Relaxed structures: P63/mmc SrCuAs(10-10) on P4/nmm NaMgAs(001)

1 cell of SrCuAs(10-10) on 2 of NaMgAs(001), with [1-210] along [100]; the film is strained by +2.9% and +2.6% in the plane and −1.1% along its normal. The learned potential PET-MAD placed the film on the substrate, for up to three pairs of terminations. DFT then relaxed up to 6 Å on each side of the interface, with the rest of the substrate held and the rest of the film rigid, and the same atoms of each slab alone.

The interface (24 As, 12 Cu, 12 Mg, 12 Na and 12 Sr atoms), relaxed in r2SCAN+rVV10:
72
Lattice="4.3654 0 0 0 8.7307 0 0 0 56" pbc="T T F"
Na 4.359 2.186 6.681
Na 4.359 6.552 6.681
As 2.172 0.003 7.602
As 2.172 4.369 7.602
Mg 4.353 -0.001 9.16
Mg 2.173 2.184 9.161
Mg 4.353 4.365 9.16
Mg 2.173 6.549 9.161
As 4.358 2.185 10.689
As 4.358 6.55 10.689
Na 2.183 0 11.704
Na 2.183 4.365 11.704
Na 0 2.183 13.613
Na 0 6.548 13.613
As 2.183 0 14.658
As 2.183 4.365 14.658
Mg 0 0 16.2
Mg 2.183 2.183 16.2
Mg 0 4.365 16.2
Mg 2.183 6.548 16.2
As 0 2.183 17.743
As 0 6.548 17.743
Na 2.183 0 18.788
Na 2.183 4.365 18.788
Na 0 2.183 20.697
Na 0 6.548 20.697
As 2.172 4.423 21.725
As 2.172 8.688 21.725
Mg 2.172 2.191 23.172
Mg 4.354 4.429 23.265
Mg 4.354 8.684 23.264
Mg 2.172 6.558 23.368
As 4.354 2.191 24.663
As 4.354 6.558 24.938
Na 2.168 0.122 25.881
Na 2.172 4.281 25.874
Cu 4.35 2.215 27.041
As 2.166 2.222 28.132
Sr 4.348 0.071 29.327
Sr 4.347 4.38 29.321
As 2.163 6.592 30.414
Cu 2.164 2.228 30.536
As 4.346 2.227 31.711
Cu 4.344 6.592 31.662
Sr 2.163 0.028 32.901
Sr 2.163 4.426 32.901
Cu 4.346 2.228 34.114
As 4.346 6.594 34.113
As 2.163 2.229 35.312
Cu 2.163 6.594 35.31
Sr 4.346 0.043 36.529
Sr 4.346 4.413 36.528
Cu 2.163 2.228 37.746
As 2.163 6.594 37.745
As 4.346 2.229 38.944
Cu 4.346 6.594 38.942
Sr 2.163 0.043 40.161
Sr 2.164 4.413 40.159
Cu 4.346 2.228 41.378
As 4.346 6.594 41.377
As 2.163 2.229 42.576
Cu 2.163 6.594 42.574
Sr 4.346 0.043 43.793
Sr 4.346 4.413 43.791
Cu 2.165 2.231 45.006
As 2.16 6.593 45.004
Cu 4.341 6.595 46.19
As 4.346 2.228 46.257
Sr 2.16 0.064 47.335
Sr 2.169 4.395 47.341
As 4.345 6.586 48.611
Cu 2.163 6.595 49.378

The strained slab of P63/mmc SrCuAs(10-10) alone (12 As, 12 Cu and 12 Sr atoms), relaxed in r2SCAN+rVV10:
36
Lattice="4.3654 0 0 0 8.7307 0 0 0 35.84" pbc="T T F"
Cu 4.339 2.229 6.88
As 2.157 2.231 7.646
Sr 4.34 0.04 8.905
Sr 4.34 4.421 8.906
As 2.157 6.596 10.013
Cu 2.157 2.231 10.065
As 4.34 2.231 11.265
Cu 4.34 6.597 11.253
Sr 2.158 0.04 12.468
Sr 2.157 4.423 12.468
Cu 4.341 2.232 13.682
As 4.341 6.598 13.681
As 2.158 2.233 14.88
Cu 2.158 6.598 14.878
Sr 4.341 0.048 16.097
Sr 4.341 4.418 16.095
Cu 2.158 2.232 17.314
As 2.158 6.598 17.313
As 4.341 2.233 18.512
Cu 4.341 6.598 18.51
Sr 2.158 0.048 19.729
Sr 2.159 4.418 19.727
Cu 4.341 2.232 20.946
As 4.341 6.598 20.945
As 2.158 2.233 22.143
Cu 2.158 6.598 22.142
Sr 4.341 0.048 23.36
Sr 4.341 4.418 23.359
Cu 2.16 2.236 24.574
As 2.155 6.597 24.572
As 4.342 2.232 25.825
Cu 4.336 6.599 25.758
Sr 2.155 0.069 26.903
Sr 2.164 4.399 26.908
As 4.34 6.59 28.178
Cu 2.158 6.599 28.946
